Relaxed surfaces of Ta2Mo5W5 (C2/m)

Miller indices refer to the conventional cell with roughly a = 13.5 Å, b = 3.2 Å, c = 10.1 Å, beta = 116.5°. A slab's termination, or an adsorbate's site, needn't be the most stable one. Unless it was free, the lattice is the bulk crystal's, which may come from another functional.

A (001) slab (5 Mo, 2 Ta and 5 W atoms), relaxed in r2SCAN with the first 6 atoms held:
12
Lattice="3.1797 0 0 -1.5898 6.7512 0 0 0 21.6644" pbc="T T F"
Mo 1.59 2.256 6.307
W -0.001 4.518 6.325
Mo 1.588 6.73 6.269
W 0 2.288 8.453
Mo 1.59 4.474 8.462
Ta 0 6.744 8.471
Mo 0 0.005 10.725
W 1.59 2.245 10.725
W 0 4.502 10.716
Mo 0 2.296 12.888
W 1.591 4.45 12.854
Ta -0.001 6.745 12.943

A (001) slab with H2O added as an adsorbate (2 H, 10 Mo, 1 O, 4 Ta and 10 W atoms), relaxed in r2SCAN with the first 12 atoms held:
27
Lattice="6.3593 0 0 -1.5898 6.7512 0 0 0 21.6644" pbc="T T F"
Mo 1.59 2.256 6.307
Mo 4.769 2.256 6.307
W -0.001 4.518 6.325
W 3.179 4.518 6.325
Mo 1.588 6.73 6.269
Mo 4.767 6.73 6.269
W 0 2.288 8.453
W 3.18 2.288 8.453
Mo 1.59 4.474 8.462
Mo 4.77 4.474 8.462
Ta 0 6.744 8.471
Ta 3.18 6.744 8.471
Mo 0.003 0.002 10.717
Mo 3.177 0.002 10.717
W 1.589 2.233 10.725
W 4.77 2.249 10.712
W 0.001 4.519 10.716
W 3.179 4.502 10.704
W 1.6 4.438 12.849
Ta 4.767 0.001 12.907
Mo -0.013 2.308 12.862
Mo 3.188 2.3 12.868
W 4.762 4.454 12.855
Ta -0.001 6.728 13.081
O 1.58 0.127 15.349
H 0.779 0.631 15.565
H 2.339 0.692 15.567

A (001) slab with H2O added as an adsorbate (2 H, 10 Mo, 1 O, 4 Ta and 10 W atoms), relaxed in r2SCAN with the first 12 atoms held:
27
Lattice="6.3593 0 0 -1.5898 6.7512 0 0 0 21.6644" pbc="T T F"
Ta -0.001 6.746 6.239
Ta 3.178 6.746 6.239
Mo 0.001 2.297 6.289
Mo 3.181 2.297 6.289
W 1.591 4.449 6.318
W 4.771 4.449 6.318
Mo 0 0 8.456
Mo 3.18 0 8.456
W 1.59 2.253 8.452
W 4.77 2.253 8.452
W 0 4.498 8.459
W 3.18 4.498 8.459
W -0.001 2.272 10.727
W 3.179 2.282 10.713
Mo 1.59 4.479 10.697
Mo 4.771 4.487 10.705
Ta 0.001 6.743 10.703
Ta 3.18 6.743 10.709
Mo 1.603 2.275 12.851
Mo 4.753 2.279 12.851
W 0.008 4.508 12.851
W 3.164 4.515 12.852
Mo 1.581 6.737 12.894
Mo 4.771 6.687 13.015
O 6.264 0.211 15.326
H 5.317 0.353 15.477
H 0.335 1.054 15.527

A (001) slab with NH3 added as an adsorbate (3 H, 10 Mo, 1 N, 4 Ta and 10 W atoms), relaxed in r2SCAN with the first 12 atoms held:
28
Lattice="6.3593 0 0 -1.5898 6.7512 0 0 0 21.6644" pbc="T T F"
Mo 1.59 2.256 6.307
Mo 4.769 2.256 6.307
W -0.001 4.518 6.325
W 3.179 4.518 6.325
Mo 1.588 6.73 6.269
Mo 4.767 6.73 6.269
W 0 2.288 8.453
W 3.18 2.288 8.453
Mo 1.59 4.474 8.462
Mo 4.77 4.474 8.462
Ta 0 6.744 8.471
Ta 3.18 6.744 8.471
Mo 0.002 0.005 10.716
Mo 3.178 0.004 10.716
W 1.588 2.23 10.728
W 4.77 2.248 10.711
W 0.001 4.519 10.715
W 3.179 4.498 10.699
W 1.602 4.436 12.845
W 4.76 4.449 12.849
Mo -0.012 2.311 12.873
Mo 3.187 2.299 12.879
Ta 3.177 6.749 12.898
Ta -0.002 6.731 13.105
N 1.588 0.025 15.408
H 1.653 0.988 15.726
H 0.796 6.259 15.764
H -0.855 6.366 15.772

A (001) slab with NH3 added as an adsorbate (3 H, 10 Mo, 1 N, 4 Ta and 10 W atoms), relaxed in r2SCAN with the first 12 atoms held:
28
Lattice="6.3593 0 0 -1.5898 6.7512 0 0 0 21.6644" pbc="T T F"
Ta -0.001 6.746 6.239
Ta 3.178 6.746 6.239
Mo 0.001 2.297 6.289
Mo 3.181 2.297 6.289
W 1.591 4.449 6.318
W 4.771 4.449 6.318
Mo 0 0 8.456
Mo 3.18 0 8.456
W 1.59 2.253 8.452
W 4.77 2.253 8.452
W 0 4.498 8.459
W 3.18 4.498 8.459
W 0.002 2.298 10.728
W 3.177 2.28 10.713
Mo 1.593 4.474 10.705
Mo 4.767 4.475 10.704
Ta -0.003 6.729 10.712
Ta 3.182 6.747 10.694
W 3.178 4.514 12.834
Mo 1.604 2.241 12.857
Mo 4.758 2.257 12.855
Mo 1.604 6.737 12.894
Mo 4.754 6.749 12.896
W 0 4.514 12.985
N 0.002 4.504 15.265
H -0.829 4.043 15.621
H 0.828 4.027 15.613
H 0.014 5.463 15.6

A (001) slab with NH3 added as an adsorbate (3 H, 10 Mo, 1 N, 4 Ta and 10 W atoms), relaxed in r2SCAN with the first 12 atoms held:
28
Lattice="6.3593 0 0 -1.5898 6.7512 0 0 0 21.6644" pbc="T T F"
Mo 1.59 2.256 6.307
Mo 4.769 2.256 6.307
W -0.001 4.518 6.325
W 3.179 4.518 6.325
Mo 1.588 6.73 6.269
Mo 4.767 6.73 6.269
W 0 2.288 8.453
W 3.18 2.288 8.453
Mo 1.59 4.474 8.462
Mo 4.77 4.474 8.462
Ta 0 6.744 8.471
Ta 3.18 6.744 8.471
Mo 0.001 0.003 10.71
W 1.592 2.268 10.729
W 4.771 2.252 10.717
W -0.001 4.505 10.709
W 3.181 4.504 10.712
Mo 1.591 6.733 10.725
W 4.775 4.45 12.847
Ta 1.58 0.01 12.92
Mo -0.011 2.299 12.867
Mo 3.198 2.287 12.862
Ta 3.191 6.744 12.926
W 1.594 4.459 13.001
N 1.592 4.309 15.284
H 1.595 3.325 15.545
H 0.762 4.742 15.674
H 2.419 4.748 15.676

A (311) slab (20 Mo, 8 Ta and 20 W atoms), relaxed in r2SCAN:
48
Lattice="8.266 0 0 1.8336 10.3734 0 0 0 21.6917" pbc="T T F"
Mo 0.888 1.291 7.53
Ta 3.68 1.308 7.48
Mo 2.79 3.907 7.526
Ta 1.831 6.485 7.49
Mo 4.622 6.501 7.546
Mo 9.204 9.114 7.533
W 6.469 1.323 7.594
W 5.52 3.893 7.568
W 8.263 3.903 7.584
W 7.289 6.458 7.56
W 3.676 9.092 7.595
Mo 6.451 9.063 7.554
W 0.008 0.014 9.706
Mo 2.769 0.002 9.721
Mo 5.512 0.025 9.707
Ta 1.849 2.603 9.704
W 4.63 2.605 9.737
Mo 7.336 2.592 9.724
Mo 0.933 5.191 9.717
W 3.676 5.204 9.698
W 6.429 5.199 9.725
Mo 2.789 7.791 9.724
W 5.491 7.79 9.702
Ta 8.292 7.784 9.718
Mo 0.941 1.292 11.985
Mo 3.684 1.315 11.97
W 6.445 1.303 11.986
W 2.795 3.9 11.989
Mo 5.497 3.9 11.967
Ta 8.26 3.906 11.974
W 1.858 6.491 11.967
W 4.61 6.486 11.994
Mo 7.353 6.499 11.974
W 3.656 9.086 11.955
Ta 6.437 9.088 11.988
Mo 9.216 9.098 11.968
Mo 1.835 2.627 14.137
W 4.61 2.598 14.097
W 0.997 5.232 14.132
Mo 3.664 5.189 14.146
W 2.766 7.797 14.123
W 8.289 7.788 14.108
W 10.083 10.368 14.098
Ta 2.772 0.009 14.212
Mo 5.565 0.026 14.162
Mo 7.349 2.576 14.159
Ta 6.455 5.206 14.202
Mo 5.497 7.784 14.165

A (311) slab with H2O added as an adsorbate (2 H, 20 Mo, 1 O, 8 Ta and 20 W atoms), relaxed in r2SCAN with the first 24 atoms held:
51
Lattice="8.266 0 0 1.8336 10.3734 0 0 0 21.6917" pbc="T T F"
Ta 3.68 1.308 6.23
Ta 1.831 6.485 6.24
Mo 0.888 1.291 6.28
W 6.469 1.323 6.344
Mo 2.79 3.907 6.276
W 5.52 3.893 6.318
W 8.263 3.903 6.334
Mo 4.622 6.501 6.296
W 7.289 6.458 6.31
W 3.676 9.092 6.345
Mo 6.451 9.063 6.304
Mo 9.204 9.114 6.283
W 3.676 5.204 8.448
W 0.008 0.014 8.456
Mo 2.769 0.002 8.471
Mo 5.512 0.025 8.457
Ta 1.849 2.603 8.454
W 4.63 2.605 8.487
Mo 7.336 2.592 8.474
Mo 0.933 5.191 8.467
W 6.429 5.199 8.475
Mo 2.789 7.791 8.474
W 5.491 7.79 8.452
Ta 8.292 7.784 8.468
Mo 0.951 1.286 10.737
Mo 3.681 1.318 10.718
W 6.443 1.304 10.731
W 2.794 3.9 10.735
Mo 5.497 3.898 10.717
Ta 8.258 3.906 10.721
W 1.856 6.491 10.717
W 4.61 6.486 10.74
Mo 7.353 6.5 10.719
W 3.654 9.086 10.705
Ta 6.425 9.094 10.741
Mo 9.217 9.099 10.713
W 4.608 2.594 12.843
W 10.077 10.362 12.841
Mo 5.567 0.025 12.898
Mo 1.839 2.637 12.876
Mo 7.343 2.572 12.904
W 0.991 5.235 12.885
Mo 3.665 5.191 12.897
W 2.764 7.79 12.867
Mo 5.494 7.772 12.903
W 8.283 7.793 12.861
Ta 6.456 5.204 12.96
Ta 2.761 0.01 13.086
O 4.608 10.323 15.349
H 4.396 9.418 15.624
H 3.647 0.17 15.704

A (311) slab with NH3 added as an adsorbate (3 H, 20 Mo, 1 N, 8 Ta and 20 W atoms), relaxed in r2SCAN with the first 24 atoms held:
52
Lattice="8.266 0 0 1.8336 10.3734 0 0 0 21.6917" pbc="T T F"
Ta 3.68 1.308 6.23
Ta 1.831 6.485 6.24
Mo 0.888 1.291 6.28
W 6.469 1.323 6.344
Mo 2.79 3.907 6.276
W 5.52 3.893 6.318
W 8.263 3.903 6.334
Mo 4.622 6.501 6.296
W 7.289 6.458 6.31
W 3.676 9.092 6.345
Mo 6.451 9.063 6.304
Mo 9.204 9.114 6.283
W 3.676 5.204 8.448
W 0.008 0.014 8.456
Mo 2.769 0.002 8.471
Mo 5.512 0.025 8.457
Ta 1.849 2.603 8.454
W 4.63 2.605 8.487
Mo 7.336 2.592 8.474
Mo 0.933 5.191 8.467
W 6.429 5.199 8.475
Mo 2.789 7.791 8.474
W 5.491 7.79 8.452
Ta 8.292 7.784 8.468
Mo 0.953 1.285 10.738
Mo 3.683 1.319 10.717
W 6.443 1.304 10.731
W 2.795 3.902 10.732
Mo 5.497 3.898 10.718
Ta 8.258 3.907 10.721
W 1.856 6.492 10.718
W 4.611 6.488 10.738
Mo 7.353 6.499 10.719
W 3.653 9.084 10.702
Ta 6.423 9.095 10.744
Mo 9.215 9.099 10.71
W 4.606 2.592 12.84
W 10.078 10.364 12.839
Mo 5.569 0.025 12.902
Mo 1.839 2.643 12.872
Mo 7.346 2.572 12.908
W 0.989 5.236 12.888
Mo 3.663 5.191 12.895
W 2.766 7.795 12.864
Mo 5.497 7.771 12.905
W 8.286 7.794 12.861
Ta 6.456 5.204 12.96
Ta 2.764 0.009 13.117
N 2.769 0.006 15.417
H 1.958 0.52 15.747
H 3.601 0.451 15.792
H 4.544 9.434 15.785

A (311) slab with NH3 added as an adsorbate (3 H, 20 Mo, 1 N, 8 Ta and 20 W atoms), relaxed in r2SCAN with the first 24 atoms held:
52
Lattice="8.266 0 0 1.8336 10.3734 0 0 0 21.6917" pbc="T T F"
Ta 3.68 1.308 6.23
Ta 1.831 6.485 6.24
Mo 0.888 1.291 6.28
W 6.469 1.323 6.344
Mo 2.79 3.907 6.276
W 5.52 3.893 6.318
W 8.263 3.903 6.334
Mo 4.622 6.501 6.296
W 7.289 6.458 6.31
W 3.676 9.092 6.345
Mo 6.451 9.063 6.304
Mo 9.204 9.114 6.283
W 3.676 5.204 8.448
W 0.008 0.014 8.456
Mo 2.769 0.002 8.471
Mo 5.512 0.025 8.457
Ta 1.849 2.603 8.454
W 4.63 2.605 8.487
Mo 7.336 2.592 8.474
Mo 0.933 5.191 8.467
W 6.429 5.199 8.475
Mo 2.789 7.791 8.474
W 5.491 7.79 8.452
Ta 8.292 7.784 8.468
Mo 0.94 1.292 10.73
Mo 3.68 1.316 10.715
W 6.444 1.303 10.732
W 2.797 3.902 10.735
Mo 5.494 3.898 10.715
Ta 8.258 3.902 10.715
W 1.844 6.499 10.721
W 4.61 6.485 10.736
Mo 7.357 6.494 10.719
W 3.659 9.088 10.695
Ta 6.451 9.077 10.744
Mo 9.222 9.1 10.72
W 8.258 0.011 12.841
Mo 5.563 0.049 12.891
Mo 1.842 2.632 12.898
W 4.598 2.595 12.85
Mo 7.352 2.577 12.908
W 0.998 5.219 12.87
Mo 3.663 5.189 12.901
Ta 6.451 5.198 12.935
W 2.773 7.805 12.857
Mo 5.486 7.774 12.899
Ta 2.775 0.009 12.961
W 8.309 7.78 13.009
N 8.248 7.927 15.285
H 7.38 8.35 15.599
H 9.018 8.494 15.623
H 8.318 7.003 15.697

A (311) slab with NH3 added as an adsorbate (3 H, 20 Mo, 1 N, 8 Ta and 20 W atoms), relaxed in r2SCAN with the first 24 atoms held:
52
Lattice="8.266 0 0 1.8336 10.3734 0 0 0 21.6917" pbc="T T F"
Ta 3.68 1.308 6.23
Ta 1.831 6.485 6.24
Mo 0.888 1.291 6.28
W 6.469 1.323 6.344
Mo 2.79 3.907 6.276
W 5.52 3.893 6.318
W 8.263 3.903 6.334
Mo 4.622 6.501 6.296
W 7.289 6.458 6.31
W 3.676 9.092 6.345
Mo 6.451 9.063 6.304
Mo 9.204 9.114 6.283
W 3.676 5.204 8.448
W 0.008 0.014 8.456
Mo 2.769 0.002 8.471
Mo 5.512 0.025 8.457
Ta 1.849 2.603 8.454
W 4.63 2.605 8.487
Mo 7.336 2.592 8.474
Mo 0.933 5.191 8.467
W 6.429 5.199 8.475
Mo 2.789 7.791 8.474
W 5.491 7.79 8.452
Ta 8.292 7.784 8.468
Mo 0.937 1.285 10.726
Mo 3.671 1.323 10.725
W 6.446 1.303 10.731
W 2.802 3.904 10.733
Mo 5.5 3.899 10.709
Ta 8.274 3.896 10.729
W 1.858 6.487 10.714
W 4.612 6.486 10.742
Mo 7.352 6.498 10.718
W 3.656 9.081 10.701
Ta 6.438 9.089 10.734
Mo 9.214 9.098 10.718
W 4.62 2.603 12.834
W 10.073 10.362 12.846
Mo 5.56 0.02 12.919
Mo 7.335 2.566 12.896
W 1.002 5.247 12.869
Mo 3.676 5.197 12.887
W 2.765 7.794 12.874
Mo 5.502 7.782 12.922
W 8.284 7.79 12.863
Ta 4.601 10.369 12.942
Mo 1.84 2.621 13.015
Ta 6.462 5.205 12.952
N 1.782 2.698 15.322
H 1.066 3.351 15.626
H 1.571 1.792 15.726
H 2.673 3.017 15.685

A (31-3) slab (20 Mo, 8 Ta and 20 W atoms), relaxed in r2SCAN:
48
Lattice="8.266 0 0 0.9062 10.3789 0 0 0 21.6727" pbc="T T F"
Mo 3.661 2.537 7.526
Mo 6.454 2.615 7.542
Mo 1.774 5.204 7.52
Ta 4.576 5.192 7.475
Mo 5.523 7.762 7.513
Mo 0.93 10.358 7.545
Ta 6.419 10.356 7.474
W 2.706 0.019 7.562
W 0.92 2.591 7.579
W 7.371 5.17 7.574
W 2.74 7.783 7.575
W 8.263 7.774 7.571
Mo 1.832 1.273 9.709
Mo 4.598 1.301 9.704
W 7.335 1.276 9.688
Ta 2.754 3.895 9.695
W 5.537 3.866 9.711
Mo 8.24 3.887 9.711
W 0.906 6.472 9.714
Mo 3.669 6.477 9.704
W 6.418 6.472 9.698
W 1.799 9.087 9.708
Ta 4.603 9.068 9.712
Mo 7.36 9.065 9.722
Mo 2.764 -0.001 11.964
Ta 0.899 2.583 11.96
W 3.702 2.564 11.965
Mo 6.407 2.586 11.951
Mo 1.833 5.174 11.969
W 4.596 5.179 11.959
W 7.35 5.178 11.975
Ta 2.747 7.756 11.977
Mo 5.528 7.764 11.962
W 8.231 7.785 11.962
Mo 0.904 10.35 11.969
W 6.433 10.375 11.985
W 1.89 1.253 14.111
Mo 4.571 1.292 14.127
W 2.762 3.868 14.098
W 5.505 3.877 14.101
W 6.397 6.481 14.099
Mo 7.314 9.036 14.131
Mo 1.841 9.114 14.147
W 4.582 9.06 14.093
Ta 7.349 1.295 14.199
Mo 8.245 3.889 14.16
Mo 3.728 6.447 14.152
Ta 0.926 6.459 14.197

A (31-3) slab with H2O added as an adsorbate (2 H, 20 Mo, 1 O, 8 Ta and 20 W atoms), relaxed in r2SCAN with the first 24 atoms held:
51
Lattice="8.266 0 0 0.9062 10.3789 0 0 0 21.6727" pbc="T T F"
Ta 4.576 5.192 6.225
Ta 6.419 10.356 6.224
W 2.706 0.019 6.312
Mo 3.661 2.537 6.276
W 0.92 2.591 6.329
Mo 6.454 2.615 6.292
Mo 1.774 5.204 6.27
W 7.371 5.17 6.324
W 2.74 7.783 6.325
Mo 5.523 7.762 6.263
W 8.263 7.774 6.321
Mo 0.93 10.358 6.295
W 7.335 1.276 8.438
Ta 2.754 3.895 8.445
W 6.418 6.472 8.448
Mo 1.832 1.273 8.459
Mo 4.598 1.301 8.454
W 5.537 3.866 8.461
Mo 8.24 3.887 8.461
W 0.906 6.472 8.464
Mo 3.669 6.477 8.454
W 1.799 9.087 8.458
Ta 4.603 9.068 8.462
Mo 7.36 9.065 8.472
Mo 2.764 0 10.71
Ta 0.896 2.584 10.705
W 3.701 2.563 10.713
Mo 6.403 2.587 10.7
Mo 1.831 5.168 10.717
W 4.594 5.178 10.704
W 7.36 5.184 10.73
Ta 2.735 7.747 10.731
Mo 5.527 7.766 10.706
W 8.227 7.785 10.712
Mo 9.167 10.349 10.714
W 6.431 10.375 10.732
W 2.758 3.861 12.842
W 6.395 6.492 12.839
W 4.572 9.054 12.847
W 1.893 1.254 12.859
Mo 4.569 1.29 12.885
Ta 7.342 1.294 12.946
W 5.505 3.88 12.853
Mo 8.238 3.882 12.901
Mo 3.732 6.438 12.884
Mo 7.311 9.044 12.877
Mo 1.83 9.123 12.88
Ta 0.916 6.459 13.07
O 0.981 6.513 15.329
H 1.845 6.208 15.64
H 0.857 7.421 15.641

A (31-3) slab with NH3 added as an adsorbate (3 H, 20 Mo, 1 N, 8 Ta and 20 W atoms), relaxed in r2SCAN with the first 24 atoms held:
52
Lattice="8.266 0 0 0.9062 10.3789 0 0 0 21.6727" pbc="T T F"
Ta 4.576 5.192 6.225
Ta 6.419 10.356 6.224
W 2.706 0.019 6.312
Mo 3.661 2.537 6.276
W 0.92 2.591 6.329
Mo 6.454 2.615 6.292
Mo 1.774 5.204 6.27
W 7.371 5.17 6.324
W 2.74 7.783 6.325
Mo 5.523 7.762 6.263
W 8.263 7.774 6.321
Mo 0.93 10.358 6.295
W 7.335 1.276 8.438
Ta 2.754 3.895 8.445
W 6.418 6.472 8.448
Mo 1.832 1.273 8.459
Mo 4.598 1.301 8.454
W 5.537 3.866 8.461
Mo 8.24 3.887 8.461
W 0.906 6.472 8.464
Mo 3.669 6.477 8.454
W 1.799 9.087 8.458
Ta 4.603 9.068 8.462
Mo 7.36 9.065 8.472
W 5.541 0.008 10.742
Ta 0.882 2.574 10.715
W 3.699 2.563 10.708
Mo 6.403 2.59 10.698
Mo 1.834 5.173 10.716
W 4.593 5.179 10.708
W 7.349 5.176 10.721
Ta 2.747 7.757 10.726
Mo 5.524 7.764 10.71
W 8.229 7.786 10.706
Mo 0.904 10.345 10.716
Mo 3.668 10.377 10.706
W 1.889 1.242 12.847
W 2.752 3.861 12.849
W 5.501 3.881 12.845
W 6.39 6.475 12.85
W 4.58 9.057 12.845
Mo 4.563 1.297 12.866
Mo 8.239 3.905 12.897
Mo 3.726 6.445 12.913
Ta 0.928 6.466 12.944
Mo 7.317 9.029 12.866
Mo 1.832 9.108 12.888
Ta 7.345 1.304 13.109
N 7.378 1.323 15.404
H 8.199 1.828 15.726
H 7.423 0.379 15.777
H 6.554 1.783 15.78

A (31-3) slab with NH3 added as an adsorbate (3 H, 20 Mo, 1 N, 8 Ta and 20 W atoms), relaxed in r2SCAN with the first 24 atoms held:
52
Lattice="8.266 0 0 0.9062 10.3789 0 0 0 21.6727" pbc="T T F"
Ta 4.576 5.192 6.225
Ta 6.419 10.356 6.224
W 2.706 0.019 6.312
Mo 3.661 2.537 6.276
W 0.92 2.591 6.329
Mo 6.454 2.615 6.292
Mo 1.774 5.204 6.27
W 7.371 5.17 6.324
W 2.74 7.783 6.325
Mo 5.523 7.762 6.263
W 8.263 7.774 6.321
Mo 0.93 10.358 6.295
W 7.335 1.276 8.438
Ta 2.754 3.895 8.445
W 6.418 6.472 8.448
Mo 1.832 1.273 8.459
Mo 4.598 1.301 8.454
W 5.537 3.866 8.461
Mo 8.24 3.887 8.461
W 0.906 6.472 8.464
Mo 3.669 6.477 8.454
W 1.799 9.087 8.458
Ta 4.603 9.068 8.462
Mo 7.36 9.065 8.472
Mo 2.76 0.004 10.712
Ta 0.896 2.584 10.708
W 3.701 2.563 10.71
Mo 6.408 2.588 10.699
Mo 1.83 5.174 10.714
W 4.596 5.181 10.707
W 7.349 5.177 10.723
Ta 2.763 7.768 10.734
Mo 5.53 7.761 10.711
W 8.232 7.785 10.703
W 6.415 10.362 10.739
Mo 9.169 10.352 10.711
W 2.757 3.859 12.848
W 6.408 6.471 12.843
W 1.883 1.26 12.855
Mo 4.562 1.305 12.86
Ta 7.343 1.3 12.944
W 5.509 3.879 12.855
Mo 8.245 3.887 12.921
Mo 3.732 6.421 12.884
Ta 0.935 6.457 12.942
Mo 7.324 9.027 12.861
Mo 1.826 9.121 12.876
W 4.584 9.056 12.996
N 4.549 9.023 15.271
H 3.781 8.443 15.597
H 5.413 8.643 15.644
H 4.415 9.961 15.638
